Relaxed surfaces of Ca2NiAlO5 (Ima2)

Miller indices refer to the conventional cell with roughly a = 14.5 Å, b = 5.7 Å, c = 5.2 Å. A slab's termination, or an adsorbate's site, needn't be the most stable one. Unless it was free, the lattice is the bulk crystal's, which may come from another functional.

A (411) slab (8 Al, 16 Ca, 8 Ni and 40 O atoms, net moment 12.1 μB), relaxed in r2SCAN with the first 28 atoms held:
72
Lattice="7.6186 0 0 3.3223 10.4175 0 0 0 25.3645" pbc="T T F"
Ca 3.451 3.921 11.193
O 7.553 1.237 11.276
Ni 1.835 1.428 11.432
Ni 5.644 1.428 11.432
Ca 7.52 3.743 11.36
Al 8.711 6.714 11.36
O 3.744 1.571 11.632
Ca 7.016 9.472 11.559
Ca 3.467 9.294 11.726
Al 5.538 6.278 11.768
O 7.259 5.951 12.074
O 5.196 7.905 12.307
O 9.056 10.293 12.552
O 1.63 3.072 12.708
O 9.55 7.532 12.657
O 4.588 5.171 12.805
O 1.924 0.209 12.908
O 5.985 2.698 13.057
Ca 7.503 1.146 13.792
O 7.31 8.88 13.875
Ca 3.954 0.968 13.958
Al 5.145 3.939 13.959
Ni 5.401 9.071 14.031
Ni 9.21 9.071 14.031
Ca 3.451 6.698 14.158
O 3.5 9.214 14.231
Ca 7.52 6.52 14.324
Al 1.973 3.503 14.367
O 9.267 5.474 7.643
O 9.055 7.95 7.672
O 1.499 0.457 7.943
O 5.382 7.861 8.006
Ca 7.295 6.707 8.21
Ca 3.459 6.621 8.469
O 3.622 4.023 8.704
Al 4.8 9.281 8.75
Ni 1.665 4.304 8.936
O 7.325 4.272 8.901
Ca 3.555 1.536 9.011
Ca 7.362 1.598 9.012
Al 9.145 8.936 9.092
Ni 5.452 4.298 9.183
O 5.394 0.199 9.304
O 3.255 8.799 9.509
O 1.677 2.691 9.936
O 5.561 2.736 10.085
O 5.105 5.866 10.131
O 5.498 10.274 10.075
O 8.138 7.948 10.229
O 1.943 5.466 10.504
O 3.701 3.216 14.714
O 1.661 5.172 14.795
O 6.108 4.776 15.137
O 5.48 7.694 15.33
O 5.57 0.291 15.536
O 1.044 2.404 15.457
O 5.653 10.226 15.542
O 9.305 7.875 15.623
Ca 7.36 8.898 16.31
Ni 5.552 6.157 16.36
Ca 3.654 8.73 16.435
Al 1.683 1.113 16.56
Ni 9.418 6.159 16.569
O 3.71 6.322 16.643
Al 6.268 1.185 16.833
Ca 7.578 4.07 16.819
O 7.436 6.45 16.82
O 0.164 0.454 17.246
Ca 3.762 3.515 17.197
O 5.903 2.724 17.385
O 3.019 1.511 17.516
O 1.888 4.733 17.63

A (112) slab (10 Al, 20 Ca, 10 Ni and 50 O atoms, net moment 13.6 μB), relaxed in r2SCAN with the first 33 atoms held:
90
Lattice="8.0765 0 0 2.5718 10.9713 0 0 0 26.9362" pbc="T T F"
O 3.2 0.506 11.524
Ca 9.36 8.919 11.516
Al 2.389 2.084 11.629
Ni 5.464 3.943 11.792
O 7.436 4.507 12.196
Ca 4.104 9.973 12.165
O 7.518 0.169 12.422
O 4.783 5.612 12.443
Al 8.368 5.968 12.427
O 2.015 5.84 12.689
Ca 5.114 0.799 12.829
Ni 3.667 7.094 12.956
O 5.382 8.286 13.047
Ca 7.689 2.452 13.18
O 1.94 2.344 13.342
O 5.29 3.103 13.506
O 2.555 8.547 13.527
O 8.038 9.619 13.539
Ca 3.195 4.249 13.844
O 7.683 6.807 13.851
Al 6.872 8.385 13.957
Ni 9.947 10.245 14.12
Ca 6.015 5.304 14.493
O 3.843 10.809 14.524
O 3.925 6.47 14.75
O 6.694 0.943 14.771
Al 2.203 1.299 14.755
O 3.927 1.17 15.016
Ca 9.597 7.101 15.157
Ni 5.578 2.425 15.284
O 7.294 3.617 15.375
Ca 4.096 8.754 15.508
O 6.424 8.646 15.669
O 1.282 2.964 7.758
Ca 5.518 8.733 7.793
O 3.477 9.709 7.756
Al 2.158 4.335 8.073
O 3.852 4.456 8.223
Ca 9.308 10.272 8.314
O 4.069 7.12 8.414
O 6.752 6.816 8.512
O 3.692 0.57 8.618
Ca 1.378 0.894 8.589
Ni 5.201 5.722 8.558
O 7.029 1.467 8.878
O 9.379 8.196 8.942
O 9.309 5.348 9.142
Ca 4.833 2.482 9.241
Al 8.361 6.851 9.285
Ni 3.312 8.642 9.329
Ca 7.802 3.544 9.752
O 5.801 4.675 9.912
O 5.578 9.181 9.951
Al 6.478 10.656 10.109
O 2.835 10.268 10.151
O 8.195 10.577 10.451
Ni 7.232 0.795 10.641
Ca 3.095 5.528 10.632
O 0.89 1.948 10.76
O 8.065 7.018 11.04
Ca 5.776 7.209 10.984
O 3.505 3.334 11.138
O 3.401 7.737 11.062
O 6.131 2.239 11.201
O 4.466 3.892 15.83
O 9.73 9.449 15.802
O 1.927 4.959 15.931
Ca 7.672 10.526 16.043
O 1.519 2.157 16.162
Al 8.758 3.741 16.331
Ni 3.863 5.621 16.503
Ca 7.919 0.674 16.73
O 5.808 6.093 16.771
O 5.858 1.852 17.092
O 3.02 7.314 17.127
Al 6.698 7.582 17.157
O 8.457 7.446 17.347
Ca 3.413 2.582 17.419
Ni 9.98 8.812 17.6
O 3.589 9.963 17.741
Ca 6.081 4.101 17.91
O 8.346 4.041 17.995
O 3.587 0.328 18.064
O 3.722 4.751 18.14
O 8.908 10.313 18.218
Ca 1.668 5.756 18.275
Al 5.198 9.892 18.296
O 5.998 8.44 18.486
Ni 5.383 0.772 18.67
O 5.166 2.208 19.548

A (101) slab (6 Al, 12 Ca, 6 Ni and 30 O atoms, net moment 6 μB), relaxed in r2SCAN with the first 20 atoms held:
54
Lattice="5.5567 0 0 -2.7783 7.5836 0 0 0 29.2295" pbc="T T F"
Ca -0.178 3.468 11.93
Ni 2.778 4.923 12.405
Ca 0.178 6.341 12.981
O 2.404 6.887 13.018
O 1.997 0.885 13.078
O 1.414 4.239 13.564
O -1.414 4.698 13.732
Al 0.437 0.593 13.877
O -0.374 2.132 14.053
Ca 2.956 2.572 14.377
Ni 0 4.028 14.852
Ca 2.6 5.445 15.429
O 0.374 5.991 15.465
O -1.997 7.573 15.525
O 1.364 3.343 16.011
O -1.364 3.802 16.179
Al -0.437 7.281 16.324
O 3.152 1.236 16.5
Ca -0.178 1.677 16.825
Ni 2.778 3.132 17.299
Ni 2.928 7.094 8.032
O -0.368 1.259 8.097
Ca 3.046 0.639 8.222
O 2.151 2.57 8.482
O -1.119 6.341 8.47
O 1.54 6.11 8.638
Al 0.532 2.462 9.039
O -0.285 3.959 9.425
Ca 3.018 4.327 9.453
Ni 0.061 5.802 9.875
O 3.107 0.176 10.532
O 0.699 1.72 10.705
Ca 2.54 7.248 10.769
O 1.341 5.202 11.141
O -1.382 5.649 11.205
Al 2.309 1.496 11.408
O 3.131 3.022 11.617
Ca 0.189 4.549 17.751
O 2.348 5.23 17.956
O -0.78 6.703 18.029
O 1.407 2.454 18.458
O 4.155 2.943 18.625
Al -2.362 6.463 18.81
O 5.238 0.464 19.117
Ca 2.935 0.85 19.401
Ni 0.011 2.309 19.776
O 0.36 4.101 20.243
Ca 2.624 3.607 20.285
O -1.993 5.826 20.489
Al -0.319 5.541 20.806
O 1.335 1.716 20.907
O 4.236 2.089 21.024
O 0.598 6.825 21.313
Ca 5.336 0.238 21.578

A (112) slab (10 Al, 20 Ca, 10 Ni and 50 O atoms, net moment 12 μB), relaxed in r2SCAN with the first 33 atoms held:
90
Lattice="8.0765 0 0 2.5718 10.9713 0 0 0 26.4958" pbc="T T F"
Ca 7.689 2.452 11.226
O 1.94 2.344 11.387
O 5.29 3.103 11.551
O 2.555 8.547 11.572
O 8.038 9.619 11.585
Ca 3.195 4.249 11.889
O 7.683 6.807 11.897
Al 6.872 8.385 12.003
Ni 9.947 10.245 12.165
Ca 6.015 5.304 12.539
O 3.843 10.809 12.57
O 6.694 0.943 12.816
Al 2.203 1.299 12.801
O 3.925 6.47 12.795
O 3.927 1.17 13.062
Ca 9.597 7.101 13.203
Ni 5.578 2.425 13.329
O 7.294 3.617 13.42
Ca 4.096 8.754 13.553
O 6.424 8.646 13.715
O 4.467 3.877 13.9
O 1.873 4.95 13.912
O 9.773 9.405 13.879
O 1.518 2.138 14.224
Ca 7.678 10.551 14.217
Al 8.783 3.716 14.33
Ni 3.782 5.576 14.493
Ca 7.927 0.634 14.866
O 5.754 6.139 14.897
O 5.836 1.801 15.123
O 3.101 7.244 15.144
Al 6.686 7.601 15.128
O 8.41 7.472 15.389
O 5.794 9.164 7.742
Ni 3.94 9.118 7.794
O 2.684 10.31 7.978
O 5.482 4.909 8.13
Ca 7.442 3.806 8.156
Al 6.596 10.506 8.398
O 8.255 10.659 8.559
Ni 7.301 0.772 8.708
Ca 3.247 5.456 8.682
O 0.747 2.035 8.766
Ca 5.944 7.06 8.976
O 3.528 7.722 8.977
O 8.167 7.012 9.052
O 6.221 2.25 9.182
O 3.39 3.391 9.337
O 3.127 0.514 9.505
Ca 9.382 8.843 9.518
Al 2.288 2.103 9.632
Ni 5.331 3.918 9.784
O 7.51 4.524 10.26
Ca 4.096 10.035 10.437
O 7.589 0.158 10.506
O 4.782 5.615 10.49
Al 8.412 6.011 10.461
O 2.06 5.873 10.722
Ca 5.136 0.844 10.897
Ni 3.686 7.103 10.972
O 5.419 8.326 11.04
Ca 3.432 2.384 15.497
Ni 10.087 8.748 15.66
O 3.662 9.866 15.721
Ca 6.015 4.025 15.829
O 8.358 3.966 16.066
O 3.474 4.741 16.142
O 3.763 0.244 16.243
O 8.956 10.196 16.164
O 5.961 8.419 16.52
Ca 1.406 5.953 16.736
Al 5.151 9.988 16.681
Ni 5.802 0.919 16.875
O 7.817 1.409 17.094
Ca 4.25 6.954 17.176
O 2.17 8.194 17.42
O 4.896 2.589 17.46
Al 8.633 2.907 17.523
O 2.329 2.745 17.742
Ca 7.929 8.72 17.731
Ni 3.8 4.021 17.918
O 5.375 5.127 18.058
Ca 2.506 10.422 18.12
O 7.802 6.578 18.299
O 4.733 10.286 18.347
O 8.237 10.959 18.502
Ca 3.598 0.992 18.612
Al 7 5.142 18.631
O 2.893 5.312 18.58
O 7.854 3.712 18.841

A (510) slab (10 Al, 20 Ca, 10 Ni and 50 O atoms, net moment 15.6 μB), relaxed in r2SCAN with the first 49 atoms held:
90
Lattice="5.2121 0 0 2.6061 15.6108 0 0 0 29.449" pbc="T T F"
O 1.247 6.824 11.762
O 3.854 6.868 11.785
O 5.037 11.936 11.799
Al 2.794 15.152 11.755
O 4.55 15.458 11.912
Ca 2.584 4.865 12.202
Ni 2.53 8.194 12.189
Ca 2.584 11.522 12.177
O 4.55 0.93 12.467
Al 2.794 1.236 12.624
O 5.037 4.451 12.58
O 3.854 9.519 12.594
O 6.46 9.564 12.617
O 2.431 13.743 12.725
Ca 5.19 13.678 13.282
Ni 5.136 10.666 13.457
Ca 5.19 7.654 13.632
O 2.431 7.589 14.189
O 2.431 1.27 14.334
Al 5.4 4.486 14.29
O 3.854 11.813 14.32
O 6.46 11.768 14.297
O 1.944 4.792 14.447
Ca 5.19 0.856 14.712
Ca 2.584 9.81 14.737
Ni 2.53 13.138 14.724
O 4.55 5.874 15.002
O 5.037 9.396 15.115
O 3.854 14.464 15.129
Al 2.794 6.181 15.159
O 6.46 14.509 15.152
O 5.037 3.077 15.26
Ca 2.584 3.012 15.817
Ni 2.53 0 15.992
Ca 5.19 12.599 16.167
O 2.431 12.534 16.724
O 3.854 1.102 16.832
Al 5.4 9.43 16.825
O 1.247 1.147 16.855
O 2.431 6.215 16.869
O 1.944 9.736 16.982
Ca 5.19 5.801 17.247
Ni 5.136 2.472 17.259
Ca 2.584 14.754 17.272
O 4.55 10.819 17.537
O 5.037 14.341 17.65
O 1.247 3.798 17.664
O 3.854 3.842 17.687
Al 2.794 11.125 17.694
O 2.545 11.078 7.542
Ca 2.777 13.211 8.661
Al 2.769 10.265 9.104
O 4.999 13.329 9.12
O 3.546 1.933 9.369
O 4.465 10.487 9.482
Ca 2.493 6.526 9.714
O 2.236 8.717 9.718
Ca 5.454 15.442 9.748
Ni 2.604 3.316 9.887
O 7.101 11.556 9.982
O 1.23 4.674 10.077
O 3.836 4.749 10.084
Al 5.355 11.901 10.061
O 7.656 14.956 10.058
Ca 5.252 8.885 10.815
Ca 5.139 2.779 10.922
Ni 5.146 5.656 11.051
O 2.27 2.645 11.71
O 5.01 7.978 17.699
Ni 2.539 5.036 18.412
Ca 2.583 7.887 18.414
Ca 2.642 1.785 18.634
O 3.877 5.984 19.34
O 1.206 5.991 19.353
O 2.362 11.23 19.395
Al 5.32 14.356 19.405
O 7.083 14.665 19.515
O 4.871 1.938 19.648
Ca 5.133 4.156 19.722
Ni 5.155 7.455 19.664
Ca 5.2 10.797 19.784
O 1.863 0.194 19.966
O 3.936 8.834 20.032
O 6.405 8.789 20.04
Al 0.162 0.384 20.291
O 4.876 12.942 20.297
Ni 2.556 9.719 20.812
Ca 2.719 12.914 21.026
O 7.596 15.221 21.852
O 2.751 10.833 22.066

A (211) slab (8 Al, 16 Ca, 8 Ni and 40 O atoms, net moment 11.2 μB), relaxed in r2SCAN with the first 29 atoms held:
72
Lattice="7.6186 0 0 -0.2435 8.0729 0 0 0 28.4838" pbc="T T F"
Ca 0.388 3.093 11.868
O 6.228 7.14 11.899
O 5.977 4.304 12.329
Al 5.632 0.532 12.353
O 2.168 4.735 12.559
Al 2.46 0.251 12.88
O 2.117 1.965 12.866
Ca 0.128 5.907 13.094
O 4.18 0.04 13.275
O 6.472 1.724 13.318
Ca 4.198 5.792 13.309
O 4.231 3.393 14.036
Ni 2.322 3.624 14.123
Ni 6.131 3.624 14.123
O 1.266 7.61 14.217
O 0.422 3.824 14.267
O 5.926 5.591 14.801
Ca 0.372 1.418 15.007
Ca 4.441 1.303 15.222
O 2.662 5.35 15.253
O 2.411 2.514 15.683
Al 1.823 6.815 15.706
O 6.221 2.945 15.913
O 6.17 0.175 16.22
Al 6.269 6.534 16.234
Ca 4.181 4.117 16.448
O 0.371 6.323 16.628
Ca 0.632 4.002 16.663
O 2.662 8.007 16.671
O 1.523 3.48 7.68
O 5.6 0.712 8.248
Ca 3.465 4.481 8.392
Ca -0.107 4.782 8.428
Al 1.565 2.397 9.019
O 2.382 0.919 9.069
O 5.49 3.626 9.065
O 1.995 6.09 9.064
O 5.998 6.466 9.195
Al 5.933 1.988 9.445
Ca 3.772 7.652 9.579
O 0.025 1.977 9.842
Ca 0.386 7.695 9.847
O 2.312 3.605 10.202
O 0.199 5.133 10.706
Ni 2.086 5.405 10.792
Ni 5.922 5.553 10.779
O 5.076 1.343 10.881
O 3.995 5.608 10.889
O 1.835 7.23 11.535
Ca 3.95 3.18 11.688
O 0.67 1.634 17.442
Ni 2.563 1.816 17.459
Ni 6.37 1.859 17.46
O 4.457 2.085 17.594
O 5.276 5.843 17.606
Ca 4.242 7.835 18.306
O 2.222 3.925 18.36
Ca 0.595 7.584 18.591
O 6.695 3.604 18.704
O 6.436 0.935 19.144
Al 5.924 5.102 19.125
O 2.708 1.355 19.321
Al 2.984 5.06 19.355
O 2.508 6.659 19.477
Ca 0.693 2.377 19.67
Ca 4.737 2.32 19.877
O 6.857 6.292 19.918
O 4.468 4.575 20.03
Ni 2.701 0.077 20.744
Ni 6.279 7.91 20.752
O 4.631 0.216 20.972
O 0.835 0.411 20.982

A (011) slab (6 Al, 12 Ca, 6 Ni and 30 O atoms, net moment 7.8 μB), relaxed in r2SCAN with the first 18 atoms held:
54
Lattice="7.6186 0 0 -3.8093 7.1218 0 0 0 25.0131" pbc="T T F"
O 6.17 2.055 11.311
O -1.449 5.067 11.311
Al 2.066 3.561 11.533
Ni 2.565 0 11.639
Ni 6.375 0 11.639
O 0.665 0.244 11.672
O 0.665 6.877 11.672
O 2.906 2.055 11.823
O 2.906 5.067 11.823
Al -1.106 3.561 12.131
O 0.614 3.561 12.578
O 6.464 0.244 13.538
Ca 4.425 1.53 13.458
Ca 4.425 5.592 13.458
O -1.154 6.877 13.538
O 5.562 3.561 13.647
Ca 0.875 1.53 13.702
Ca 0.875 5.592 13.702
O 2.076 1.955 7.712
O 2.076 5.167 7.712
Ni 2.36 0.084 7.852
O 4.266 0.159 7.867
O -3.352 6.963 7.867
Ni 2.36 7.038 7.852
O 6.298 1.987 8.048
Al 5.668 3.561 7.969
O -1.321 5.135 8.048
Al 2.434 3.561 8.31
O 4.145 3.561 8.805
Ca 0.404 1.55 9.54
Ca 0.404 5.572 9.54
O 2.445 0.235 9.789
O 2.445 6.887 9.789
Ca 4.44 1.501 9.864
O 1.483 3.561 9.866
Ca 4.44 5.62 9.864
O 2.6 2.051 15.219
O 2.6 5.071 15.219
Al -1.504 3.561 15.334
Ni 6.598 0.036 15.485
O 4.69 0.193 15.469
O -2.929 6.929 15.469
Ni -1.021 7.086 15.485
O -0.685 2.089 15.702
O -0.685 5.033 15.702
Al 2.935 3.561 16.015
O 4.684 3.561 16.442
Ca 1.016 1.611 17.093
Ca 1.016 5.511 17.093
Ca 4.776 1.411 17.27
Ca -2.842 5.711 17.27
O 2.818 0.059 17.508
O 2.019 3.561 17.515
O 2.818 7.063 17.508

A (211) slab (8 Al, 16 Ca, 8 Ni and 40 O atoms, net moment 10.3 μB), relaxed in r2SCAN with the first 27 atoms held:
72
Lattice="7.6186 0 0 -0.2435 8.0729 0 0 0 27.7156" pbc="T T F"
O 5.683 1.098 11.629
Ca -0.115 4.998 11.834
Ca 3.954 4.883 12.049
O 2.419 0.857 12.08
Al 1.579 2.322 12.534
O 1.924 6.094 12.51
O 5.734 6.526 12.74
O 5.683 3.755 13.047
Al 6.025 2.041 13.061
Ca 3.694 7.697 13.275
O 0.127 1.83 13.456
O 2.419 3.515 13.498
Ca 0.145 7.582 13.49
O 0.178 5.183 14.217
Ni 2.078 5.414 14.304
Ni 5.888 5.414 14.304
O 5.075 1.327 14.398
O 3.987 5.614 14.447
O 1.873 7.381 14.982
Ca 3.938 3.208 15.188
Ca 0.388 3.093 15.403
O 6.228 7.14 15.434
Al 5.632 0.532 15.887
O 5.977 4.304 15.864
O 2.168 4.735 16.094
Al 2.46 0.251 16.415
O 2.117 1.965 16.401
O 3.752 0.872 7.491
O 0.086 0.568 7.602
Ni 5.728 1.132 7.758
Ni 1.895 1.24 7.794
O 5.082 5.347 7.816
O 1.546 2.918 8.292
Ca 7.063 6.44 8.464
Ca 3.508 6.773 8.487
O 5.854 2.644 8.943
Al 5.119 4.224 9.113
O 5.469 7.913 9.208
O 2.121 0.308 9.437
O 1.468 5.628 9.567
Al 1.906 3.929 9.677
Ca 7.549 1.398 9.914
O 3.622 3.768 10.018
Ca 4.023 1.414 10.13
O 5.906 5.351 10.328
O 3.754 6.96 10.885
Ni 1.814 7.232 10.928
O 1.036 3.15 11.045
Ni 5.642 7.209 10.972
O -0.087 7.461 11.107
Ca 0.184 5.909 16.531
O 4.182 0.064 16.815
O 6.515 1.735 16.778
Ca 4.207 5.823 16.779
O 4.189 3.381 17.587
Ni 2.287 3.583 17.644
Ni 6.088 3.59 17.653
O 0.374 3.835 17.723
O 1.287 7.605 17.794
Ca 0.379 1.471 18.419
O 5.833 5.606 18.492
O 2.524 5.176 18.639
Ca 4.498 1.139 18.968
Al 1.964 6.747 19.234
O 2.302 2.654 19.321
O 6.497 0.313 19.523
O 6.128 3.042 19.499
Al 6.605 6.779 19.466
Ca 4.25 4.309 19.694
Ca 0.531 4.039 19.918
O 3.342 7.413 19.951
O 0.486 6.261 20.144
